Relaxed structures from a DFT study of these cases:
- an O vacancy with added N near the interface of amorphous Al2O3 on bixbyite In2O3(001)
- an O vacancy near the interface of amorphous Al2O3 on bixbyite In2O3(001)

They can include metastable forms and reference structures, such as a clean host or a free molecule. Learned potentials proposed many of the starting structures, and made any amorphous part.

A periodic cell (Al44In48NO137, charge +3), relaxed in r2SCAN:
230
Lattice="10.1571 0 0 0 10.1571 0 0 0 26.5713" pbc="T T T"
O 9.728 3.275 0.02
O 2.805 4.42 0.028
O 6.63 4.065 0.13
O 3.912 9.323 0.312
In 2.655 7.732 0.967
In 10.154 5.006 1.083
In 0.22 9.781 1.064
In 7.945 2.68 1.174
In 5.334 5.39 1.229
In 7.599 7.726 1.17
In 5.292 0.455 1.302
In 2.787 2.611 1.277
O 1.244 6.358 2.026
O 9.34 1.225 2.058
O 4.278 3.926 2.246
O 6.333 9.053 2.171
O 4.008 6.737 2.324
O 1.387 3.654 2.435
O 1.736 9.111 2.419
O 8.776 4.137 2.497
O 6.79 6.29 2.52
O 9.109 8.622 2.46
O 3.718 1.221 2.594
O 6.548 1.683 2.603
In 2.722 5.185 3.297
In 7.866 0.085 3.354
In 10.04 2.677 3.652
In 0.524 7.725 3.653
In 5.544 7.707 3.708
In 4.982 2.617 3.802
In 2.698 0.097 4.045
In 7.81 5.212 4.083
O 8.799 1.265 4.838
O 1.403 1.718 4.76
O 6.486 3.653 4.83
O 1.772 6.338 4.82
O 9.144 6.794 4.782
O 4.047 8.684 4.812
O 3.691 4.111 4.892
O 6.826 9.16 4.864
O 9.269 4.011 5.228
O 6.363 6.412 5.25
O 1.294 9.088 5.228
O 4.129 1.296 5.309
In 0.171 0.49 6.199
In 2.719 2.707 6.217
In 7.824 2.681 6.224
In 0.2 5.574 6.212
In 7.808 7.761 6.23
In 5.253 4.89 6.256
In 2.724 7.75 6.255
In 5.276 9.936 6.254
O 6.386 1.343 7.178
O 1.314 4.055 7.195
O 4.154 6.442 7.218
O 9.238 9.11 7.18
O 1.712 1.297 7.514
O 6.843 4.105 7.54
O 8.795 6.338 7.538
O 9.142 1.721 7.63
O 1.386 6.808 7.635
O 6.468 8.724 7.634
O 4.062 3.654 7.661
O 3.7 9.195 7.671
In 7.794 0.152 8.415
In 2.732 5.238 8.455
In 0.505 2.732 8.738
In 5.612 2.692 8.747
In 4.959 7.768 8.831
In 10.025 7.779 8.761
In 2.628 0.225 9.042
In 7.823 5.207 9.069
O 6.496 6.705 9.81
O 6.824 1.285 9.948
O 3.967 1.71 9.851
O 9.142 3.667 9.871
O 1.478 8.778 9.888
O 8.786 9.191 9.929
O 1.724 4.125 9.979
O 3.667 6.349 9.99
O 1.234 1.373 10.32
O 6.38 4.006 10.311
O 9.257 6.441 10.306
N 4.635 8.926 10.752
In 7.743 7.723 11.238
In 5.172 0.727 11.319
In 2.653 2.692 11.34
In 7.827 2.714 11.282
In 0.159 4.898 11.308
In 5.27 5.557 11.297
In 0.137 9.997 11.3
In 2.773 7.831 11.372
O 5.816 8.799 11.833
O 4.16 3.974 12.181
O 1.23 6.456 12.344
O 9.232 1.397 12.383
O 6.809 6.361 12.613
O 8.999 8.798 12.615
O 6.464 1.727 12.652
O 8.761 4.129 12.651
O 4.009 6.754 12.743
O 1.638 9.203 12.668
O 3.603 1.34 12.849
O 1.357 3.662 12.757
In 2.688 5.248 13.416
In 7.767 0.211 13.471
In 0.377 7.75 13.802
In 4.906 2.764 13.883
In 9.995 2.786 13.955
In 5.409 7.692 13.957
In 7.874 5.331 14.168
In 2.513 0.104 14.286
O 6.938 8.95 14.703
O 3.865 4.33 14.848
O 8.905 7.016 14.882
O 4.128 9.095 15.003
O 1.04 1.462 15.104
O 6.697 3.605 15.06
O 8.655 1.164 15.218
O 5.791 1.287 15.195
O 2.079 6.324 15.241
O 6.115 6.192 15.278
O 9.33 4.201 15.382
O 1.072 8.954 15.426
Al 7.234 2.054 15.809
Al 7.929 8.117 15.885
Al 4.727 0.223 16.073
Al 10.117 0.21 16.113
Al 5.971 4.753 16.235
O 3.308 1.24 16.291
Al 3.061 5.002 16.304
O 1.607 3.941 16.448
Al 1.679 7.375 16.656
Al 1.873 2.155 16.769
Al 0.052 4.828 16.768
O 9.065 9.097 16.881
O 4.606 4.123 17.161
O 0.138 6.558 17.245
O 6.981 7.684 17.31
O 7.424 4.913 17.366
O 0.57 1.141 17.548
O 5.616 10.027 17.518
O 7.304 2.139 17.568
O 3.001 6.283 17.587
O 1.389 8.607 17.968
Al 7.409 6.36 18.349
Al 9.792 8.153 18.31
Al 7.984 3.556 18.43
O 9.755 4.015 18.384
O 2.38 2.84 18.531
Al 5.829 8.475 18.469
Al 4.106 3.251 18.592
Al 6.501 0.909 18.712
O 4.144 8.263 18.938
O 5.905 6.54 19.221
Al 0.682 0.744 19.283
Al 3.766 6.455 19.278
Al 2.528 8.79 19.273
O 4.971 1.863 19.384
O 8.713 6.987 19.41
Al 1.047 3.611 19.475
O 6.795 9.466 19.568
O 9.688 9.543 19.607
O 6.88 3.977 19.725
O 4.158 4.615 19.7
O 2.379 0.31 19.77
O 7.675 1.502 20.055
O 2.145 7.284 20.096
O 0.224 2.206 20.22
O 1.768 4.737 20.647
Al 5.852 5.328 20.6
Al 8.193 9.896 20.645
Al 3.88 1.03 20.75
Al 6.442 2.61 20.915
O 4.34 6.388 21.183
Al 8.436 6.837 21.214
Al 3.566 4.236 21.448
Al 1.473 6.346 21.408
O 3.032 2.441 21.523
Al 9.22 2.319 21.622
O 5.497 1.238 21.721
O 7.161 5.783 21.747
O 5.374 3.966 21.783
O 7.851 8.438 21.781
O 3.674 9.514 21.759
O 9.109 0.58 22.047
O 9.927 6.178 21.954
O 7.706 3.031 22.117
Al 3.931 7.762 22.169
O 0.147 3.403 22.6
O 2.287 7.309 22.724
Al 1.838 2.808 22.9
O 1.443 0.956 23.014
O 2.8 4.469 23.045
Al 6.774 4.27 23.1
Al 2.897 0 23.192
Al 6.942 8.37 23.318
Al 10.099 0.084 23.407
Al 9.835 4.982 23.362
Al 5.678 1.204 23.452
O 5.197 7.869 23.473
O 0.054 8.569 23.951
O 6.879 10.072 23.991
O 4.078 0.889 24.141
O 8.296 4.73 24.138
O 6.082 2.749 24.166
O 5.901 5.371 24.278
O 0.826 5.801 24.512
O 7.853 7.39 24.452
Al 1.697 7.632 24.457
O 2.531 9.233 24.606
O 1.684 3.077 24.692
O 9.47 1.061 24.826
Al 2.42 4.841 24.777
Al 4.907 6.698 24.85
O 3.158 6.644 25.189
Al 7.391 5.774 25.298
Al 7.886 0.401 25.384
Al 9.377 7.801 25.387
Al 0.502 2.187 25.603
Al 3.251 0.343 25.735
Al 5.508 2.958 25.8
O 4.112 4.395 25.82
O 6.001 6.812 26.325
O 0.874 8.01 26.284
O 8.559 9.186 26.329
O 6.862 1.357 26.423
O 1.624 1.072 26.545
O 4.271 1.814 26.506
O 8.761 6.345 26.527

A periodic cell (Al44In48NO137, charge +3, net moment 2 μB), relaxed in r2SCAN:
230
Lattice="10.1571 0 0 0 10.1571 0 0 0 26.5713" pbc="T T T"
O 6.695 4.108 0.054
O 2.128 4.541 0.163
O 3.901 9.341 0.309
In 2.643 7.703 0.934
In 0.179 4.946 0.96
In 0.217 9.776 1.042
In 7.954 2.699 1.137
In 2.747 2.75 1.154
In 5.296 5.386 1.152
In 7.612 7.702 1.155
In 5.27 0.487 1.262
O 9.324 1.208 2.059
O 1.212 6.391 2.099
O 6.321 9.058 2.13
O 4.254 3.961 2.184
O 3.995 6.737 2.305
O 1.722 9.112 2.4
O 3.672 1.282 2.536
O 8.817 4.138 2.459
O 6.756 6.274 2.488
O 9.082 8.624 2.457
O 6.527 1.704 2.575
O 1.411 3.599 2.575
In 7.837 0.094 3.291
In 2.68 5.189 3.259
In 10.018 2.67 3.624
In 0.49 7.714 3.615
In 5.513 7.702 3.639
In 4.938 2.622 3.724
In 2.661 0.117 3.966
In 7.807 5.197 4.007
O 8.747 1.259 4.822
O 1.361 1.689 4.784
O 6.465 3.634 4.79
O 1.732 6.293 4.839
O 9.12 6.78 4.779
O 4.019 8.689 4.758
O 6.801 9.17 4.832
O 3.67 4.091 4.86
O 9.233 4.004 5.23
O 6.334 6.412 5.222
O 1.254 9.075 5.195
O 4.103 1.299 5.28
In 0.113 0.477 6.136
In 2.667 7.708 6.144
In 2.698 2.693 6.184
In 7.806 2.675 6.186
In 5.243 4.835 6.166
In 0.162 5.552 6.193
In 7.786 7.769 6.153
In 5.252 9.948 6.176
O 4.084 6.338 7.125
O 6.361 1.339 7.181
O 1.29 4.029 7.206
O 9.195 9.112 7.18
O 1.656 1.269 7.482
O 6.845 4.132 7.52
O 8.727 6.343 7.532
O 9.11 1.72 7.631
O 1.338 6.803 7.634
O 6.44 8.741 7.589
O 3.656 9.059 7.578
O 4.056 3.642 7.664
In 7.768 0.171 8.421
In 2.683 5.227 8.424
In 4.962 7.621 8.547
In 0.488 2.711 8.738
In 5.681 2.747 8.714
In 9.902 7.735 8.733
In 2.33 10.102 8.856
In 7.784 5.242 9.083
O 3.922 1.891 9.768
O 6.417 6.839 9.84
O 9.129 3.669 9.87
O 3.644 6.574 9.928
O 1.307 8.647 9.934
O 8.737 9.208 9.95
N 4.001 0.534 10.003
O 6.792 1.329 9.976
O 1.738 4.149 10.007
O 1.227 1.343 10.299
O 6.372 4.091 10.3
O 9.19 6.424 10.334
In 7.816 2.743 11.302
In 0.116 4.865 11.323
In 5.251 5.624 11.302
In 7.762 7.768 11.315
In 0.113 10.01 11.345
In 2.598 2.678 11.406
In 2.535 7.695 11.379
In 5.37 0.59 11.568
O 4.103 4.052 12.156
O 6.302 9.088 12.261
O 9.199 1.378 12.402
O 1.176 6.403 12.396
O 6.788 6.369 12.627
O 1.72 9.202 12.643
O 6.507 1.881 12.733
O 8.746 4.137 12.671
O 4.005 6.893 12.673
O 9.127 8.75 12.674
O 3.645 1.357 12.843
O 1.328 3.654 12.785
In 2.703 5.264 13.43
In 7.76 0.115 13.505
In 4.926 2.8 13.911
In 0.405 7.721 13.905
In 9.965 2.757 13.989
In 5.488 7.744 13.989
In 7.86 5.323 14.201
In 2.534 0.107 14.315
O 3.83 4.309 14.841
O 8.896 6.994 14.924
O 6.967 8.972 14.9
O 4.149 9.091 14.992
O 1.054 1.462 15.115
O 6.704 3.604 15.103
O 8.672 1.154 15.229
O 5.784 1.279 15.197
O 2.091 6.348 15.24
O 6.079 6.158 15.284
O 9.339 4.198 15.392
O 1.091 8.979 15.441
Al 7.235 2.03 15.81
Al 7.983 8.098 15.984
Al 4.754 0.194 16.091
Al 10.131 0.208 16.142
O 3.32 1.21 16.29
Al 6.02 4.752 16.302
Al 3.081 4.967 16.329
O 1.616 3.93 16.456
Al 1.714 7.331 16.718
Al 1.897 2.142 16.79
Al 0.053 4.797 16.797
O 9.118 9.083 16.942
O 4.619 4.103 17.163
O 0.162 6.529 17.266
O 7.472 4.885 17.401
O 7.028 7.624 17.37
O 5.621 9.969 17.539
O 0.596 1.129 17.571
O 7.3 2.108 17.563
O 3.009 6.243 17.608
O 1.43 8.576 17.999
O 9.777 3.974 18.404
Al 7.464 6.313 18.42
Al 9.834 8.133 18.369
O 2.406 2.829 18.534
Al 8.008 3.489 18.464
Al 5.854 8.415 18.512
Al 4.133 3.233 18.615
Al 6.508 0.867 18.716
O 4.161 8.206 18.966
Al 0.712 0.726 19.311
Al 3.746 6.413 19.327
O 5.953 6.522 19.27
Al 2.559 8.767 19.321
O 4.987 1.834 19.382
Al 1.078 3.59 19.501
O 8.77 6.958 19.455
O 6.815 9.433 19.587
O 9.724 9.523 19.64
O 6.888 3.958 19.725
O 4.181 4.594 19.718
O 2.411 0.295 19.781
O 7.693 1.482 20.015
O 2.151 7.253 20.126
O 0.26 2.187 20.245
Al 5.871 5.301 20.624
O 1.799 4.717 20.662
Al 8.21 9.877 20.662
Al 3.913 1.012 20.77
Al 6.481 2.579 20.912
O 4.348 6.348 21.21
Al 8.469 6.811 21.259
O 3.072 2.426 21.541
Al 3.598 4.221 21.504
Al 1.505 6.308 21.461
O 5.541 1.204 21.715
Al 9.293 2.299 21.672
O 5.41 3.93 21.793
O 7.184 5.752 21.769
O 7.87 8.411 21.799
O 3.703 9.482 21.759
O 9.954 6.141 21.977
O 9.116 0.559 22.052
O 7.767 3.019 22.076
Al 3.958 7.735 22.194
O 0.194 3.381 22.647
O 2.322 7.294 22.751
Al 1.889 2.788 22.935
O 1.453 0.916 22.969
Al 6.834 4.218 23.085
O 2.808 4.457 23.093
Al 2.903 10.123 23.19
Al 6.965 8.324 23.342
Al 10.119 0.035 23.404
Al 9.877 4.965 23.402
Al 5.702 1.154 23.452
O 5.218 7.822 23.487
O 0.055 8.521 23.941
O 6.891 10.024 23.998
O 4.093 0.862 24.124
O 6.172 2.697 24.125
O 8.313 4.692 24.139
O 5.908 5.334 24.256
O 0.851 5.801 24.516
O 7.861 7.315 24.454
Al 1.708 7.595 24.48
O 2.515 9.227 24.61
O 1.754 2.973 24.712
O 9.482 1.012 24.806
Al 2.468 4.765 24.948
Al 4.904 6.667 24.871
O 3.176 6.674 25.279
Al 7.897 0.376 25.386
Al 7.423 5.684 25.365
Al 9.385 7.745 25.383
Al 0.501 2.146 25.592
O 4.295 4.394 25.601
Al 3.233 0.356 25.732
Al 5.518 3.014 25.715
O 6.021 6.797 26.308
O 0.867 7.995 26.288
O 8.563 9.149 26.316
O 6.873 1.335 26.422
O 1.612 1.045 26.549
O 4.269 1.872 26.462
O 9.67 3.199 26.545
O 8.792 6.308 26.536

A periodic cell (Al44In48NO137, charge +1), relaxed in r2SCAN:
230
Lattice="10.1571 0 0 0 10.1571 0 0 0 26.5713" pbc="T T T"
O 6.484 4.024 0.127
O 1.966 4.527 0.264
O 3.874 9.477 0.341
In 2.676 7.771 0.93
In 0.208 9.832 1.041
In 7.874 2.696 1.101
In 0.08 4.969 1.056
In 7.589 7.753 1.117
In 5.285 0.577 1.234
In 2.701 2.789 1.22
In 5.334 5.428 1.239
O 9.31 1.24 2.081
O 1.191 6.435 2.13
O 6.3 9.095 2.115
O 4.194 4.035 2.242
O 3.996 6.787 2.319
O 1.708 9.166 2.395
O 3.657 1.339 2.542
O 8.737 4.136 2.473
O 6.783 6.336 2.513
O 9.06 8.657 2.451
O 6.497 1.743 2.618
O 1.373 3.631 2.674
In 7.814 0.118 3.289
In 2.649 5.241 3.294
In 0.462 7.758 3.62
In 5.509 7.754 3.639
In 9.968 2.676 3.653
In 4.909 2.673 3.755
In 2.642 0.151 3.967
In 7.778 5.22 4.042
O 3.991 8.716 4.727
O 8.716 1.27 4.846
O 1.331 1.7 4.811
O 6.43 3.675 4.828
O 9.096 6.804 4.794
O 6.781 9.191 4.832
O 3.652 4.142 4.939
O 1.712 6.331 4.866
O 6.299 6.434 5.231
O 1.225 9.096 5.188
O 4.077 1.338 5.279
O 9.199 4.024 5.255
In 0.1 0.484 6.163
In 2.665 2.709 6.21
In 7.767 2.689 6.208
In 5.216 4.889 6.247
In 0.142 5.58 6.209
In 2.659 7.734 6.162
In 7.742 7.778 6.177
In 5.213 9.962 6.164
O 6.331 1.341 7.176
O 1.272 4.064 7.215
O 4.093 6.408 7.224
O 9.167 9.114 7.18
O 1.631 1.295 7.518
O 8.695 6.345 7.542
O 3.578 9.169 7.463
O 9.079 1.726 7.642
O 6.778 4.103 7.557
O 1.316 6.82 7.646
O 6.401 8.76 7.583
O 3.991 3.591 7.782
In 7.735 0.161 8.41
In 2.676 5.272 8.458
In 0.467 2.726 8.734
In 9.886 7.75 8.747
In 4.867 7.87 8.714
In 5.601 2.649 8.753
In 2.412 0.018 8.925
In 7.73 5.244 9.085
O 4.005 1.177 9.828
O 6.386 6.844 9.837
O 9.112 3.682 9.867
O 1.248 8.706 9.916
O 8.682 9.207 9.948
O 6.79 1.312 9.985
O 1.751 4.104 9.996
O 3.608 6.568 9.967
N 4.132 9.542 10.219
O 1.22 1.351 10.312
O 6.329 4.053 10.297
O 9.164 6.418 10.331
In 7.796 2.74 11.298
In 0.141 4.883 11.3
In 5.221 5.624 11.265
In 7.729 7.763 11.306
In 0.078 9.999 11.32
In 2.624 2.599 11.376
In 2.655 7.904 11.351
In 5.319 0.546 11.523
O 4.096 4.007 12.091
O 1.231 6.449 12.325
O 6.338 9.09 12.318
O 9.18 1.371 12.395
O 8.761 4.13 12.646
O 6.778 6.333 12.61
O 6.475 1.855 12.713
O 1.342 3.637 12.746
O 4.024 6.904 12.671
O 9.114 8.741 12.661
O 1.668 9.236 12.682
O 3.647 1.33 12.855
In 2.715 5.276 13.35
In 7.741 0.099 13.505
In 0.414 7.718 13.845
In 9.987 2.738 13.949
In 4.928 2.766 13.903
In 5.522 7.732 13.974
In 7.864 5.309 14.168
In 2.561 0.075 14.324
O 3.805 4.279 14.776
O 8.905 6.987 14.882
O 6.978 8.963 14.944
O 4.165 9.044 14.997
O 1.059 1.419 15.092
O 6.713 3.58 15.106
O 8.685 1.133 15.228
O 5.798 1.244 15.216
O 2.112 6.31 15.218
O 9.334 4.174 15.347
O 6.098 6.141 15.274
O 1.109 8.915 15.458
Al 7.247 2.005 15.805
Al 8.011 8.068 15.991
Al 4.788 0.128 16.104
Al 10.144 0.176 16.125
O 3.343 1.161 16.253
Al 6.05 4.749 16.3
Al 3.056 4.936 16.27
O 1.604 3.875 16.4
Al 1.922 2.099 16.743
Al 0.056 4.775 16.737
Al 1.682 7.308 16.678
O 9.148 9.063 16.95
O 4.623 4.085 17.098
O 0.121 6.508 17.203
O 7.483 4.87 17.414
O 7.072 7.587 17.383
O 0.64 1.084 17.547
O 7.302 2.062 17.564
O 2.864 6.129 17.618
O 5.581 9.886 17.596
O 1.476 8.508 18.03
O 9.779 3.93 18.326
Al 8.016 3.455 18.44
Al 7.606 6.31 18.435
Al 9.882 8.131 18.389
O 2.458 2.785 18.462
Al 4.18 3.204 18.56
Al 5.864 8.288 18.598
Al 6.516 0.809 18.726
O 4.148 7.988 18.982
Al 0.766 0.704 19.289
O 5.018 1.815 19.374
Al 1.107 3.585 19.369
Al 3.368 6.222 19.393
O 6.219 6.596 19.422
Al 2.61 8.718 19.365
O 8.921 6.945 19.468
O 4.298 4.572 19.648
O 6.826 9.406 19.612
O 9.754 9.533 19.625
O 6.94 3.916 19.73
O 2.47 0.273 19.764
O 7.73 1.454 20.031
O 0.314 2.191 20.18
O 1.898 4.873 20.266
O 2.107 7.318 20.294
Al 5.95 5.317 20.613
Al 8.244 9.834 20.67
Al 3.944 1.018 20.773
Al 6.5 2.569 20.92
O 4.293 6.262 21.219
Al 8.578 6.782 21.273
Al 3.696 4.249 21.422
O 3.11 2.483 21.507
Al 9.278 2.27 21.575
Al 1.67 6.168 21.644
O 5.549 1.223 21.729
O 7.317 5.677 21.75
O 5.454 3.943 21.79
O 7.908 8.371 21.804
O 3.749 9.496 21.768
O 9.176 0.54 22.021
O 10.063 6.113 22.01
O 7.77 2.948 22.109
Al 4 7.721 22.197
O 0.163 3.391 22.512
O 2.511 4.68 22.709
Al 1.844 2.859 22.82
O 1.501 0.976 22.939
O 2.407 7.358 22.859
Al 6.946 4.234 23.089
Al 2.942 10.154 23.196
Al 6.951 8.294 23.343
Al 0.015 0.078 23.399
Al 9.963 4.953 23.409
Al 5.74 1.186 23.475
O 5.228 7.739 23.492
O 0.116 8.572 23.947
O 6.909 10.021 23.977
O 4.117 0.923 24.118
O 6.174 2.729 24.164
O 8.439 4.665 24.175
O 6.127 5.387 24.172
O 7.956 7.371 24.434
Al 1.761 7.71 24.534
O 1.676 3.15 24.604
O 0.858 5.878 24.567
O 2.498 9.357 24.653
O 9.502 1.057 24.78
Al 4.84 6.368 24.885
Al 2.339 4.874 25.144
O 4.121 4.596 25.325
Al 7.496 5.792 25.258
Al 7.933 0.355 25.368
O 3.142 6.819 25.441
Al 9.456 7.769 25.385
Al 0.477 2.254 25.567
Al 5.278 3.274 25.57
Al 3.234 0.477 25.742
O 6.029 6.74 26.288
O 0.881 8.076 26.32
O 8.616 9.147 26.298
O 4.227 2.013 26.429
O 1.599 1.174 26.526
O 6.951 1.171 26.516
O 8.796 6.338 26.54
O 9.598 3.227 26.555

A periodic cell (Al44In48NO137, net moment 1 μB), relaxed in r2SCAN:
230
Lattice="10.1571 0 0 0 10.1571 0 0 0 26.5713" pbc="T T T"
O 6.507 4.058 0.1
O 1.971 4.527 0.254
O 3.892 9.486 0.337
In 2.691 7.781 0.945
In 7.887 2.712 1.103
In 0.1 4.979 1.073
In 7.617 7.769 1.141
In 0.228 9.841 1.062
In 5.302 0.586 1.242
In 2.72 2.805 1.233
In 5.366 5.453 1.26
O 9.326 1.256 2.073
O 1.219 6.457 2.132
O 6.32 9.11 2.131
O 4.219 4.048 2.218
O 4.026 6.818 2.338
O 1.742 9.185 2.41
O 3.681 1.352 2.543
O 8.753 4.151 2.463
O 6.812 6.356 2.519
O 9.096 8.673 2.46
O 6.521 1.759 2.609
O 1.387 3.66 2.669
In 7.839 0.133 3.311
In 2.676 5.269 3.309
In 9.992 2.69 3.659
In 0.512 7.782 3.651
In 5.538 7.777 3.679
In 4.937 2.689 3.758
In 2.69 0.167 3.995
In 7.815 5.24 4.051
O 8.755 1.283 4.849
O 1.364 1.717 4.801
O 6.46 3.696 4.816
O 9.134 6.826 4.789
O 4.034 8.741 4.809
O 3.681 4.163 4.894
O 1.766 6.381 4.885
O 6.816 9.206 4.856
O 9.232 4.042 5.245
O 6.348 6.453 5.232
O 1.291 9.122 5.225
O 4.118 1.345 5.288
In 0.153 0.507 6.187
In 2.694 2.739 6.189
In 7.791 2.704 6.205
In 5.238 4.928 6.232
In 0.188 5.604 6.202
In 2.712 7.791 6.25
In 7.79 7.787 6.207
In 5.257 9.971 6.229
O 6.362 1.363 7.186
O 1.292 4.079 7.198
O 4.148 6.471 7.229
O 9.226 9.127 7.186
O 1.695 1.325 7.525
O 6.815 4.123 7.54
O 8.778 6.362 7.545
O 9.114 1.741 7.632
O 6.456 8.746 7.63
O 4.037 3.677 7.66
O 1.381 6.834 7.659
O 3.699 9.217 7.686
In 7.782 0.166 8.403
In 2.716 5.258 8.444
In 0.49 2.745 8.723
In 5.585 2.706 8.732
In 4.957 7.783 8.823
In 10.008 7.79 8.757
In 2.598 0.236 9.032
In 7.815 5.209 9.054
O 6.482 6.701 9.814
O 3.953 1.711 9.857
O 9.128 3.669 9.874
O 1.466 8.782 9.913
O 8.763 9.196 9.939
O 6.806 1.285 9.953
O 1.719 4.133 9.985
O 3.657 6.356 9.998
O 1.211 1.382 10.332
O 6.371 4 10.312
O 9.247 6.442 10.318
N 4.656 8.909 10.796
In 7.733 7.715 11.231
In 5.162 0.724 11.309
In 2.643 2.686 11.333
In 7.813 2.7 11.274
In 0.15 4.891 11.302
In 5.253 5.542 11.283
In 0.126 9.991 11.298
In 2.771 7.824 11.376
O 5.84 8.791 11.883
O 4.16 3.952 12.188
O 9.209 1.373 12.396
O 1.224 6.435 12.366
O 8.749 4.105 12.646
O 6.798 6.339 12.616
O 8.988 8.78 12.624
O 6.453 1.71 12.671
O 1.624 9.184 12.685
O 1.343 3.64 12.757
O 4.002 6.73 12.753
O 3.595 1.31 12.858
In 2.687 5.218 13.412
In 7.738 0.169 13.472
In 0.356 7.737 13.795
In 4.894 2.712 13.9
In 9.992 2.743 13.939
In 5.425 7.65 13.956
In 7.856 5.294 14.154
In 2.531 0.056 14.293
O 6.943 8.908 14.745
O 3.787 4.216 14.843
O 8.891 6.98 14.874
O 4.133 9.022 15.008
O 1.035 1.407 15.098
O 6.688 3.548 15.092
O 8.653 1.108 15.232
O 5.787 1.21 15.226
O 6.09 6.122 15.277
O 2.126 6.273 15.267
O 9.309 4.158 15.354
O 1.075 8.896 15.449
Al 7.226 1.99 15.813
Al 7.95 8.077 15.917
Al 4.74 0.12 16.104
Al 10.123 0.162 16.113
O 3.314 1.154 16.266
Al 6.014 4.717 16.279
Al 3.033 4.92 16.306
O 1.57 3.863 16.425
Al 1.891 2.087 16.742
Al 0.028 4.771 16.739
Al 1.654 7.293 16.676
O 9.089 9.058 16.91
O 4.616 4.078 17.14
O 0.087 6.503 17.203
O 7.026 7.603 17.333
O 7.456 4.864 17.397
O 0.608 1.071 17.546
O 7.282 2.054 17.57
O 5.565 9.881 17.58
O 2.831 6.112 17.656
O 1.439 8.502 18.023
O 9.747 3.932 18.332
Al 7.986 3.462 18.431
Al 7.574 6.324 18.384
Al 9.838 8.134 18.356
O 2.431 2.773 18.474
Al 4.152 3.189 18.579
Al 5.83 8.285 18.58
Al 6.491 0.8 18.726
O 4.118 7.998 18.977
Al 0.738 0.702 19.287
O 4.987 1.791 19.376
Al 1.081 3.589 19.368
Al 3.342 6.216 19.41
O 6.185 6.58 19.378
O 8.876 6.955 19.441
Al 2.575 8.713 19.357
O 6.8 9.39 19.602
O 9.718 9.532 19.605
O 6.905 3.898 19.722
O 4.269 4.556 19.671
O 2.437 0.265 19.77
O 7.696 1.434 20.037
O 0.289 2.191 20.179
O 1.862 4.881 20.262
O 2.088 7.323 20.305
Al 5.934 5.313 20.593
Al 8.219 9.832 20.665
Al 3.927 1.007 20.779
Al 6.49 2.563 20.926
O 4.288 6.272 21.211
Al 8.562 6.785 21.253
Al 3.695 4.24 21.436
O 3.101 2.479 21.512
Al 9.274 2.27 21.585
Al 1.655 6.169 21.649
O 5.537 1.224 21.736
O 7.304 5.677 21.721
O 5.449 3.946 21.795
O 7.894 8.371 21.799
O 3.736 9.501 21.771
O 9.169 0.536 22.017
O 10.044 6.119 22.003
O 7.765 2.954 22.101
Al 3.991 7.726 22.198
O 0.156 3.396 22.513
O 2.501 4.682 22.699
Al 1.835 2.859 22.822
O 1.493 0.975 22.933
O 2.401 7.359 22.864
Al 6.939 4.242 23.086
Al 2.936 0.002 23.204
Al 6.948 8.297 23.349
Al 0.01 0.079 23.4
Al 9.953 4.961 23.41
Al 5.738 1.191 23.483
O 5.222 7.752 23.488
O 0.114 8.575 23.948
O 6.912 10.029 23.978
O 4.113 0.929 24.118
O 6.171 2.74 24.158
O 8.429 4.672 24.169
O 6.127 5.407 24.158
O 7.955 7.374 24.435
Al 1.76 7.715 24.546
O 1.679 3.148 24.598
O 0.861 5.876 24.557
O 2.498 9.364 24.66
O 9.505 1.066 24.776
Al 4.837 6.37 24.889
Al 2.339 4.875 25.14
O 4.12 4.596 25.292
Al 7.487 5.792 25.273
Al 7.938 0.364 25.373
O 3.143 6.823 25.442
Al 9.452 7.777 25.393
Al 0.485 2.26 25.575
Al 5.283 3.288 25.572
Al 3.241 0.488 25.75
O 6.027 6.749 26.283
O 0.887 8.078 26.318
O 8.62 9.158 26.3
O 4.238 2.025 26.427
O 1.61 1.181 26.525
O 6.953 1.194 26.505
O 9.606 3.244 26.544
O 8.801 6.348 26.54
